Relaxed surfaces of ScAlO3 (R-3)

Miller indices refer to the conventional cell with roughly a = 5.0 Å, c = 13.8 Å. A slab's termination, or an adsorbate's site, needn't be the most stable one. Unless it was free, the lattice is the bulk crystal's, which may come from another functional.

A (01-12) slab (6 Al, 18 O and 6 Sc atoms), relaxed in r2SCAN:
30
Lattice="5.031 0 0 0 5.4204 0 0 0 24.6505" pbc="T T F"
O 0.695 3.45 7.551
O 1.577 0.856 7.672
Sc 2.36 4.419 7.803
Al 0.106 1.8 8.13
O 4.022 0.342 8.485
O 3.514 2.795 8.619
Al 2.528 1.332 9.303
Sc 4.967 4.222 9.433
O 0.87 2.124 9.771
O 1.862 4.871 9.818
O 3.204 1.206 11.073
O 4.165 3.992 11.304
Sc 5.021 1.999 11.547
Al 2.509 4.844 11.592
O 1.004 0.435 12.35
O 1.511 3.401 12.301
Sc 2.526 1.838 13.104
Al 0.006 4.413 13.058
O 3.382 5.265 13.346
O 4.343 2.631 13.577
O 0.654 4.386 14.833
O 1.646 1.712 14.879
Sc 2.58 5.035 15.217
Al 5.019 2.504 15.348
O 4.033 1.042 16.031
O 3.524 3.495 16.165
Al 2.409 2.036 16.521
Sc 0.156 4.838 16.847
O 0.938 2.98 16.979
O 1.82 0.386 17.099

A (2-1-13) slab (10 Al, 30 O and 10 Sc atoms), relaxed in r2SCAN:
50
Lattice="5.4204 0 0 2.3348 8.3953 0 0 0 25.5461" pbc="T T F"
O 5.091 0.56 8.07
O 2.608 2.338 8.101
O 6.616 5.696 8.053
Sc 4.712 5.969 8.175
Al 1.287 1.209 8.439
O 5.787 3.019 8.381
O 4.559 7.911 8.546
Al 1.807 4.024 8.604
O 3.551 4.571 8.785
Sc 4.224 2.249 9.191
Sc 6.809 7.56 9.237
O 1.041 1.066 10.246
O 5.122 6.137 10.404
O 1.831 4.17 10.459
O 2.724 6.692 10.484
Al 3.598 4.948 10.626
O 3.628 0.333 10.714
Al 4.229 7.877 10.655
O 4.458 3.355 10.985
Sc 0.97 2.631 11.47
Sc 6.616 5.686 11.803
O 3.237 5.021 12.471
O 4.291 7.977 12.509
Al 3.694 0.524 12.601
O 2.62 2.189 12.664
O 5.136 1.684 12.882
Al 4.061 3.349 12.945
O 5.799 4.291 13.037
O 6.853 7.247 13.075
Sc 3.474 6.583 13.743
Sc 1.364 1.242 14.076
O 3.297 0.518 14.561
O 4.127 3.54 14.832
Al 5.861 4.392 14.891
Al 6.492 7.321 14.92
O 1.946 5.576 15.063
O 4.968 6.131 15.142
O 2.839 8.098 15.087
O 1.294 2.807 15.3
Sc 3.28 4.708 16.309
Sc 3.531 1.624 16.355
O 6.539 7.698 16.761
Al 2.863 8.244 16.942
O 5.531 4.358 17
Al 1.047 2.664 17.107
O 1.968 0.854 17.165
O 5.148 1.535 17.445
Sc 5.378 6.299 17.371
O 2.664 3.313 17.476
O 3.474 6.572 17.493

A (10-11) slab (6 Al, 18 O and 6 Sc atoms), relaxed in r2SCAN:
30
Lattice="5.031 0 0 -2.5155 4.8014 0 0 0 26.9885" pbc="T T F"
O 3.695 1.897 7.467
O 1.288 0.154 8.144
Al 0.11 1.444 8.262
Sc 2.854 3.221 8.537
O 0.879 2.935 8.852
Sc 0.102 4.713 9.746
O 4.415 0.81 9.789
O -1.38 3.25 10.478
Al 0.043 2.013 10.981
O 1.759 1.26 11.16
O 0.923 3.589 11.556
Al 2.577 2.846 12.021
O 4.064 1.627 12.436
Sc 2.509 0.105 12.81
O -1.829 4.121 13.253
O 1.829 1.998 13.735
Sc 0.007 1.213 14.178
O 0.967 4.493 14.552
Al 2.454 3.273 14.968
O -0.923 2.53 15.433
O 0.757 0.058 15.829
Al -0.043 4.106 16.007
O 1.38 2.869 16.511
O 3.131 0.508 17.199
Sc -0.102 1.407 17.243
O -0.879 3.184 18.136
Sc 2.177 2.898 18.451
Al -0.11 4.675 18.726
O 1.227 1.164 18.844
O 1.336 4.222 19.521

A (0001) slab (6 Al, 18 O and 6 Sc atoms), relaxed in r2SCAN:
30
Lattice="5.031 0 0 -2.5155 4.357 0 0 0 27.8486" pbc="T T F"
Sc 0 0 7.909
O 1.886 0.025 8.254
O 4.066 1.621 8.254
O 1.594 2.711 8.254
Al 0 2.905 9.161
Al 2.515 1.452 9.347
O 0.839 1.603 10.372
O -1.547 2.829 10.372
O 0.708 4.282 10.372
Sc 0 0 11.284
Sc 0 2.905 11.989
O 1.527 0.101 12.856
O 4.18 1.271 12.856
O 1.84 2.984 12.856
Al 2.515 1.452 13.724
Al 0 0 14.124
O 3.367 0.181 14.992
O 0.989 1.351 14.992
O 3.191 2.825 14.992
Sc 0 2.905 15.86
Sc 2.515 1.452 16.564
O -0.708 1.527 17.476
O 1.547 2.981 17.476
O -0.839 4.206 17.476
Al 0 0 18.502
Al 0 2.905 18.687
O 0.629 1.428 19.594
O -1.594 3.098 19.594
O 0.964 4.188 19.594
Sc 2.515 1.452 19.94

A (01-15) slab (10 Al, 30 O and 10 Sc atoms), relaxed in r2SCAN:
50
Lattice="5.031 0 0 2.5155 8.5834 0 0 0 26.4598" pbc="T T F"
O 2.728 4.763 7.337
O 6.539 8.26 7.852
Sc 2.527 6.442 8.159
Al 4.818 1.147 8.363
O 5.608 2.701 8.36
Sc 2.359 3.568 8.756
O 4.38 6.897 8.816
O 3.333 1.682 9.184
Al 5.089 8.542 9.207
O 0.858 0.562 9.699
O 1.604 5.404 9.698
O 3.972 4.452 10.259
Al 4.991 6.019 10.34
Sc 4.979 2.767 10.47
O 5.754 7.83 10.73
O 1.791 3.172 11.122
Al 2.477 4.973 11.395
Sc 2.557 8.378 11.411
O 3.503 6.595 11.497
O 4.183 1.709 12.029
O 5.859 5.608 12.089
O 1.534 0.723 12.644
Al 2.508 2.33 12.648
Sc 5.06 7.53 12.796
O 3.173 4.149 12.98
O 6.889 8.069 13.48
Sc 5.002 4.688 13.664
Al 5.039 1.304 13.812
O 0.982 2.911 13.816
O 3.364 1.926 14.431
O 4.203 6.609 14.371
Sc 2.473 3.84 15.049
O 6.558 5.623 14.963
Al 2.554 7.244 15.065
O 0.724 0.462 15.338
O 4.308 4.388 15.729
Sc 2.568 0.867 15.99
Al 5.071 6.199 16.12
O 6.09 7.766 16.201
O 1.658 3.072 16.761
O 3.427 6.813 16.762
O 4.214 1.952 17.276
Al 4.973 3.675 17.253
O 5.682 5.32 17.643
Sc 0.156 0.067 17.704
O 1.938 0.933 18.1
Al 2.729 2.487 18.097
Sc 2.504 5.775 18.3
O 3.523 3.957 18.608
O 2.303 7.455 19.123

A (10-14) slab (16 Al, 48 O and 16 Sc atoms), relaxed in r2SCAN:
80
Lattice="7.3954 0 0 0 10.062 0 0 0 25.9386" pbc="T T F"
O 6.449 3.364 7.379
O 2.265 1.45 7.777
Sc 0.318 2.118 8.015
O 7.374 0.086 8.228
O 3.444 4.172 8.328
O 0.397 5.743 8.345
Sc 5.515 4.606 8.525
O 3.679 9.183 8.484
Al 1.946 9.95 8.695
Sc 5.439 0.051 8.942
Al 1.871 4.916 8.864
O 5.053 6.809 8.968
Al 3.111 2.472 9.079
Sc 7.068 7.362 9.111
O 4.811 1.839 9.355
O 1.342 3.297 9.382
Al 3.443 7.617 9.389
O 1.575 8.254 9.384
O 2.557 6.031 10.103
O 2.247 0.911 10.19
O 6.014 4.091 10.399
O 6.101 8.96 10.464
O 6.929 1.54 11
O 3.442 3.118 10.994
Al 5.286 2.507 11.122
O 7.047 6.673 11.107
O 3.639 8.168 11.128
Sc 1.247 2.486 11.291
Sc 1.512 7.502 11.52
Al 5.364 7.58 11.548
Sc 3.052 0.039 11.79
Sc 3.125 4.904 11.76
Al 6.61 4.985 11.902
Al 6.65 10.051 11.935
O 4.858 0.821 12.108
O 1 4.377 12.125
O 4.884 5.915 12.164
O 0.993 9.328 12.196
O 5.763 3.503 12.806
O 2.061 1.512 12.973
O 5.885 8.55 12.966
O 2.183 6.559 13.133
O 6.953 0.734 13.742
O 3.062 4.147 13.775
O 6.945 5.685 13.814
O 3.088 9.241 13.831
Al 1.295 0.011 14.004
Al 1.335 5.077 14.037
Sc 4.894 10.023 14.148
Sc 4.821 5.158 14.179
Al 2.582 2.482 14.391
Sc 6.434 2.56 14.418
Sc 6.699 7.576 14.648
O 4.306 1.894 14.81
O 0.899 3.389 14.832
Al 2.66 7.555 14.817
O 4.503 6.944 14.945
O 1.017 8.522 14.939
O 1.844 1.102 15.475
O 1.932 5.971 15.539
O 5.699 9.151 15.748
O 5.389 4.031 15.835
O 6.37 1.808 16.555
Al 4.502 2.445 16.55
O 6.603 6.765 16.556
O 3.135 8.223 16.584
Sc 0.877 2.7 16.827
Al 4.834 7.59 16.86
O 2.892 3.253 16.971
Sc 2.507 10.011 16.997
Al 6.075 5.146 17.074
Al 5.999 0.111 17.243
Sc 2.431 5.455 17.413
O 4.267 0.879 17.455
O 0.153 4.319 17.593
O 4.502 5.89 17.611
O 0.572 9.976 17.71
Sc 0.232 7.944 17.923
O 5.68 8.612 18.162
O 1.496 6.698 18.559
